Relaxed structures: Zr3Se2

The amount of C in Zr3Se2 was varied, by putting it in place of one Se atom in cells of 65, 40 and 25 atoms. In each cell the atoms and the lattice relaxed.

Zr3Se2 (I4/mmm), relaxed in vdW-DF2 (VASP):
{"group": "I4/mmm", "cell": {"a": 3.706, "c": 17.883}, "sites": [["Se", "4e", 0, 0, 0.1637], ["Zr", "2a", 0, 0, 0], ["Zr", "4e", 0, 0, 0.3952]]}

Zr3Se2 (I4/mmm), relaxed in HSE06 (our DFT code):
{"group": "I4/mmm", "cell": {"a": 3.605, "c": 17.12}, "sites": [["Se", "4e", 0, 0, 0.166], ["Zr", "2a", 0, 0, 0], ["Zr", "4e", 0, 0, 0.3913]]}

Zr3Se2 (I4/mmm), relaxed in HISS (our DFT code):
{"group": "I4/mmm", "cell": {"a": 3.599, "c": 17.012}, "sites": [["Se", "4e", 0, 0, 0.167], ["Zr", "2a", 0, 0, 0], ["Zr", "4e", 0, 0, 0.3902]]}

C substituting for Se in Zr3Se2 (I4/mmm), 3.85% C, relaxed in r2SCAN (our DFT code):
{"group": "I4", "cell": {"a": 13.044, "c": 16.942}, "sites": [["C", "2a", 0, 0, 0.4098], ["Se", "2a", 0, 0, 0.7113], ["Se", "8c", 0.0382, 0.1916, 0.2058], ["Se", "8c", 0.0382, 0.1929, 0.8704], ["Se", "8c", 0.0765, 0.3813, 0.3702], ["Se", "8c", 0.0771, 0.3852, 0.7053], ["Se", "8c", 0.1528, 0.7688, 0.3712], ["Se", "8c", 0.1546, 0.7681, 0.7069], ["Zr", "2a", 0, 0, 0.1461], ["Zr", "2a", 0, 0, 0.5441], ["Zr", "2a", 0, 0, 0.9268], ["Zr", "8c", 0.0356, 0.1748, 0.4229], ["Zr", "8c", 0.0381, 0.1928, 0.0375], ["Zr", "8c", 0.0385, 0.1923, 0.6511], ["Zr", "8c", 0.0753, 0.3858, 0.9271], ["Zr", "8c", 0.0756, 0.3799, 0.537], ["Zr", "8c", 0.0769, 0.3846, 0.1474], ["Zr", "8c", 0.1522, 0.7696, 0.5385], ["Zr", "8c", 0.154, 0.7692, 0.1468], ["Zr", "8c", 0.1548, 0.7687, 0.9275]]}

C substituting for Se in Zr3Se2 (I4/mmm), 3.85% C, relaxed in PBEsol (our DFT code):
{"group": "I4", "cell": {"a": 12.961, "c": 15.964}, "sites": [["C", "2a", 0, 0, 0.4016], ["Se", "2a", 0, 0, 0.7183], ["Se", "8c", 0.0381, 0.1911, 0.2145], ["Se", "8c", 0.0381, 0.1928, 0.863], ["Se", "8c", 0.0765, 0.3813, 0.3626], ["Se", "8c", 0.077, 0.3853, 0.7131], ["Se", "8c", 0.1534, 0.7677, 0.3633], ["Se", "8c", 0.1546, 0.7683, 0.7144], ["Zr", "2a", 0, 0, 0.1522], ["Zr", "2a", 0, 0, 0.5428], ["Zr", "2a", 0, 0, 0.9216], ["Zr", "8c", 0.0357, 0.1747, 0.4142], ["Zr", "8c", 0.0381, 0.1928, 0.038], ["Zr", "8c", 0.0384, 0.1923, 0.6573], ["Zr", "8c", 0.0751, 0.3856, 0.9214], ["Zr", "8c", 0.0753, 0.3798, 0.5371], ["Zr", "8c", 0.0769, 0.3844, 0.1538], ["Zr", "8c", 0.1518, 0.77, 0.5382], ["Zr", "8c", 0.154, 0.7691, 0.1529], ["Zr", "8c", 0.1547, 0.7688, 0.922]]}

C substituting for Se in Zr3Se2 (I4/mmm), 3.85% C, relaxed in HSE06 (our DFT code):
{"group": "I4", "cell": {"a": 12.949, "c": 17.06}, "sites": [["C", "2a", 0, 0, 0.4104], ["Se", "2a", 0, 0, 0.7113], ["Se", "8c", 0.0381, 0.1919, 0.2048], ["Se", "8c", 0.0381, 0.193, 0.8708], ["Se", "8c", 0.0765, 0.3809, 0.3708], ["Se", "8c", 0.0772, 0.3852, 0.7047], ["Se", "8c", 0.1527, 0.7684, 0.372], ["Se", "8c", 0.1546, 0.7679, 0.7065], ["Zr", "2a", 0, 0, 0.1456], ["Zr", "2a", 0, 0, 0.5446], ["Zr", "2a", 0, 0, 0.9269], ["Zr", "8c", 0.0357, 0.1744, 0.4235], ["Zr", "8c", 0.0379, 0.1927, 0.0373], ["Zr", "8c", 0.0386, 0.1921, 0.6508], ["Zr", "8c", 0.0749, 0.3859, 0.9276], ["Zr", "8c", 0.0757, 0.3794, 0.537], ["Zr", "8c", 0.0768, 0.3848, 0.1468], ["Zr", "8c", 0.1518, 0.7692, 0.5386], ["Zr", "8c", 0.1541, 0.7692, 0.1463], ["Zr", "8c", 0.1548, 0.7687, 0.9279]]}

C substituting for Se in Zr3Se2 (I4/mmm), 3.85% C, relaxed in HISS (our DFT code):
{"group": "I4", "cell": {"a": 12.924, "c": 16.984}, "sites": [["C", "2a", 0, 0, 0.4089], ["Se", "2a", 0, 0, 0.7118], ["Se", "8c", 0.0381, 0.1919, 0.206], ["Se", "8c", 0.0382, 0.193, 0.8699], ["Se", "8c", 0.0765, 0.381, 0.37], ["Se", "8c", 0.0772, 0.3852, 0.7056], ["Se", "8c", 0.1527, 0.7682, 0.3711], ["Se", "8c", 0.1545, 0.7679, 0.7073], ["Zr", "2a", 0, 0, 0.1469], ["Zr", "2a", 0, 0, 0.5444], ["Zr", "2a", 0, 0, 0.9258], ["Zr", "8c", 0.0357, 0.1742, 0.4222], ["Zr", "8c", 0.0377, 0.1927, 0.0373], ["Zr", "8c", 0.0386, 0.1921, 0.6518], ["Zr", "8c", 0.0748, 0.3859, 0.9266], ["Zr", "8c", 0.0761, 0.3796, 0.537], ["Zr", "8c", 0.0768, 0.3848, 0.1479], ["Zr", "8c", 0.1519, 0.7694, 0.5386], ["Zr", "8c", 0.1541, 0.7692, 0.1475], ["Zr", "8c", 0.1548, 0.7687, 0.9267]]}

C substituting for Se in Zr3Se2 (I4/mmm), 6.25% C, relaxed in r2SCAN (our DFT code):
40
Lattice="-1.8058 5.4153 8.4324 -5.4153 1.8058 -8.4324 -5.413 -5.413 8.4318" pbc="T T T"
Zr -5.413 1.809 -8.387
Se -5.42 1.801 -5.574
Se -7.229 -0.007 -2.824
Zr -5.416 1.805 -1.925
Zr -9.028 -1.807 -1.835
Zr -3.609 0.018 0.006
Zr -7.167 0.054 0.033
Zr -7.203 3.612 0.006
Zr -9.018 -1.797 1.915
Zr -5.414 -1.803 1.898
Zr -9.024 1.807 1.898
Zr -1.945 1.946 1.969
Zr -5.242 1.979 1.993
Zr -5.276 5.276 1.969
C -3.61 3.611 2.189
Se -3.607 0.002 2.846
Se -7.219 3.614 2.846
Se -7.216 -3.614 2.854
Se -10.835 0.006 2.854
Se -7.19 0.031 2.857
Se -9.02 -1.799 5.517
Se -5.397 -1.807 5.59
Se -9.028 1.825 5.59
Se -5.402 1.819 5.589
Se -1.832 1.819 5.569
Se -5.402 5.389 5.569
Zr -7.217 -3.608 6.548
Zr -10.829 0.004 6.548
Zr -7.216 0.005 6.528
Zr -3.609 0 6.599
Zr -7.221 3.612 6.599
Zr -3.61 3.612 6.616
Zr -9.03 -1.808 8.353
Zr -5.424 -1.809 8.446
Zr -9.031 1.797 8.446
Zr -5.465 1.756 8.46
Zr -3.618 3.604 10.324
Zr -7.391 -0.17 10.416
Se -5.44 1.781 11.278
Se -7.227 -0.005 14.03

C substituting for Se in Zr3Se2 (I4/mmm), 6.25% C, relaxed in PBEsol (our DFT code):
40
Lattice="-1.7944 5.3823 7.9724 -5.3823 1.7944 -7.9724 -5.3789 -5.3789 7.9711" pbc="T T T"
Zr -5.381 1.796 -7.93
Se -5.389 1.787 -5.154
Se -7.188 -0.012 -2.784
Zr -5.383 1.794 -1.933
Zr -8.975 -1.798 -1.823
Zr -3.587 0.026 0.003
Zr -7.12 0.057 0.029
Zr -7.151 3.59 0.003
Zr -8.96 -1.783 1.897
Zr -5.38 -1.792 1.871
Zr -8.968 1.797 1.871
Zr -1.938 1.938 1.976
Zr -5.211 1.965 1.997
Zr -5.239 5.238 1.976
C -3.587 3.59 2.179
Se -7.17 -3.581 2.814
Se -10.758 0.007 2.814
Se -7.142 0.035 2.812
Se -3.584 -0.01 2.802
Se -7.186 3.593 2.802
Se -8.96 -1.784 5.104
Se -1.827 1.813 5.147
Se -5.364 5.35 5.147
Se -5.361 -1.794 5.174
Se -8.971 1.816 5.174
Se -5.362 1.815 5.163
Zr -7.172 -3.584 6.093
Zr -10.76 0.005 6.093
Zr -7.168 0.009 6.075
Zr -3.586 0 6.154
Zr -7.177 3.591 6.154
Zr -3.587 3.59 6.172
Zr -8.976 -1.799 7.905
Zr -5.396 -1.8 7.987
Zr -5.431 1.746 7.993
Zr -8.976 1.781 7.987
Zr -3.599 3.578 9.836
Zr -7.342 -0.165 9.957
Se -5.408 1.768 10.769
Se -7.185 -0.009 13.144

C substituting for Se in Zr3Se2 (I4/mmm), 6.25% C, relaxed in HSE06 (our DFT code):
40
Lattice="-1.795 5.3789 8.4764 -5.3789 1.795 -8.4764 -5.3784 -5.3784 8.4774" pbc="T T T"
Zr -5.377 1.797 -8.429
Se -5.383 1.791 -5.612
Se -7.182 -0.008 -2.827
Zr -5.38 1.794 -1.921
Zr -8.968 -1.794 -1.83
Zr -3.584 0.019 0.007
Zr -7.119 0.055 0.034
Zr -7.155 3.59 0.007
Zr -8.958 -1.784 1.915
Zr -5.379 -1.791 1.898
Zr -8.965 1.795 1.898
Zr -1.933 1.934 1.966
Zr -5.204 1.97 1.994
Zr -5.24 5.241 1.966
C -3.586 3.588 2.191
Se -3.583 0 2.848
Se -7.174 3.591 2.848
Se -7.169 -3.587 2.856
Se -10.761 0.005 2.856
Se -7.141 0.033 2.861
Se -8.962 -1.788 5.553
Se -5.361 -1.797 5.631
Se -8.971 1.813 5.631
Se -5.369 1.805 5.633
Se -1.82 1.805 5.613
Se -5.369 5.354 5.613
Zr -7.171 -3.585 6.595
Zr -10.759 0.003 6.595
Zr -7.171 0.003 6.573
Zr -3.586 -0.001 6.647
Zr -7.175 3.588 6.647
Zr -3.587 3.587 6.661
Zr -8.97 -1.796 8.393
Zr -5.391 -1.798 8.49
Zr -5.434 1.74 8.505
Zr -8.972 1.783 8.49
Zr -3.596 3.578 10.369
Zr -7.348 -0.174 10.463
Se -5.408 1.766 11.327
Se -7.18 -0.006 14.118

C substituting for Se in Zr3Se2 (I4/mmm), 6.25% C, relaxed in HISS (our DFT code):
40
Lattice="-1.7922 5.3701 8.4519 -5.3701 1.7922 -8.4519 -5.3701 -5.3701 8.4533" pbc="T T T"
Zr -5.368 1.794 -8.407
Se -5.374 1.788 -5.591
Se -7.17 -0.008 -2.827
Zr -5.371 1.791 -1.927
Zr -8.954 -1.792 -1.835
Zr -3.579 0.021 0.006
Zr -7.108 0.054 0.033
Zr -7.141 3.583 0.006
Zr -8.943 -1.781 1.92
Zr -5.37 -1.788 1.905
Zr -8.951 1.792 1.905
Zr -1.931 1.932 1.973
Zr -5.193 1.969 2.004
Zr -5.231 5.231 1.973
C -3.581 3.582 2.203
Se -3.577 -0.001 2.846
Se -7.164 3.585 2.846
Se -7.158 -3.58 2.854
Se -10.743 0.005 2.854
Se -7.129 0.033 2.858
Se -8.948 -1.786 5.532
Se -5.352 -1.794 5.606
Se -8.957 1.81 5.606
Se -5.36 1.802 5.607
Se -1.818 1.802 5.588
Se -5.36 5.344 5.588
Zr -7.159 0.003 6.542
Zr -7.16 -3.579 6.565
Zr -10.742 0.002 6.565
Zr -3.581 -0.001 6.618
Zr -7.163 3.582 6.618
Zr -3.581 3.582 6.631
Zr -8.955 -1.793 8.372
Zr -5.386 -1.796 8.466
Zr -5.424 1.738 8.479
Zr -8.958 1.776 8.466
Zr -7.339 -0.177 10.45
Zr -3.591 3.572 10.35
Se -5.399 1.763 11.299
Se -7.169 -0.006 14.064

C substituting for Se in Zr3Se2 (I4/mmm), 10% C, relaxed in r2SCAN (our DFT code):
{"group": "I4", "cell": {"a": 8.056, "c": 16.658}, "sites": [["C", "2a", 0, 0, 0.7332], ["Se", "2a", 0, 0, 0.4263], ["Se", "8c", 0.0949, 0.3026, 0.2706], ["Se", "8c", 0.0988, 0.2971, 0.9289], ["Zr", "2a", 0, 0, 0.2145], ["Zr", "2a", 0, 0, 0.5963], ["Zr", "2a", 0, 0, 0.9923], ["Zr", "8c", 0.094, 0.2717, 0.7208], ["Zr", "8c", 0.0949, 0.3046, 0.1018], ["Zr", "8c", 0.0993, 0.3002, 0.4873]]}

C substituting for Se in Zr3Se2 (I4/mmm), 10% C, relaxed in PBEsol (our DFT code):
{"group": "I4", "cell": {"a": 8.008, "c": 15.853}, "sites": [["C", "2a", 0, 0, 0.7382], ["Se", "2a", 0, 0, 0.4202], ["Se", "8c", 0.0938, 0.3029, 0.2768], ["Se", "8c", 0.0991, 0.2962, 0.923], ["Zr", "2a", 0, 0, 0.2189], ["Zr", "2a", 0, 0, 0.5964], ["Zr", "2a", 0, 0, 0.9878], ["Zr", "8c", 0.0944, 0.2717, 0.726], ["Zr", "8c", 0.0947, 0.3043, 0.1018], ["Zr", "8c", 0.099, 0.3004, 0.482]]}

C substituting for Se in Zr3Se2 (I4/mmm), 10% C, relaxed in vdW-DF2 (VASP):
{"group": "I4", "cell": {"a": 8.217, "c": 17.788}, "sites": [["C", "2a", 0, 0, 0.7245], ["Se", "2a", 0, 0, 0.4318], ["Se", "8c", 0.0969, 0.3027, 0.2657], ["Se", "8c", 0.0989, 0.298, 0.935], ["Zr", "2a", 0, 0, 0.2077], ["Zr", "2a", 0, 0, 0.5955], ["Zr", "2a", 0, 0, 0.999], ["Zr", "8c", 0.0937, 0.2714, 0.7129], ["Zr", "8c", 0.0941, 0.3051, 0.1021], ["Zr", "8c", 0.0999, 0.3004, 0.4948]]}

C substituting for Se in Zr3Se2 (I4/mmm), 10% C, relaxed in HSE06 (our DFT code):
{"group": "I4", "cell": {"a": 8.001, "c": 16.737}, "sites": [["C", "2a", 0, 0, 0.7331], ["Se", "2a", 0, 0, 0.4266], ["Se", "8c", 0.094, 0.3028, 0.2699], ["Se", "8c", 0.0988, 0.2974, 0.9295], ["Zr", "2a", 0, 0, 0.2141], ["Zr", "2a", 0, 0, 0.5961], ["Zr", "2a", 0, 0, 0.9927], ["Zr", "8c", 0.0943, 0.271, 0.7203], ["Zr", "8c", 0.0947, 0.3048, 0.1018], ["Zr", "8c", 0.0994, 0.3001, 0.488]]}

C substituting for Se in Zr3Se2 (I4/mmm), 10% C, relaxed in HISS (our DFT code):
{"group": "I4", "cell": {"a": 7.988, "c": 16.753}, "sites": [["C", "2a", 0, 0, 0.7334], ["Se", "2a", 0, 0, 0.4267], ["Se", "8c", 0.094, 0.3026, 0.2696], ["Se", "8c", 0.0988, 0.2973, 0.9295], ["Zr", "2a", 0, 0, 0.2142], ["Zr", "2a", 0, 0, 0.596], ["Zr", "2a", 0, 0, 0.9928], ["Zr", "8c", 0.094, 0.2707, 0.7206], ["Zr", "8c", 0.0955, 0.305, 0.1017], ["Zr", "8c", 0.0993, 0.3001, 0.4878]]}
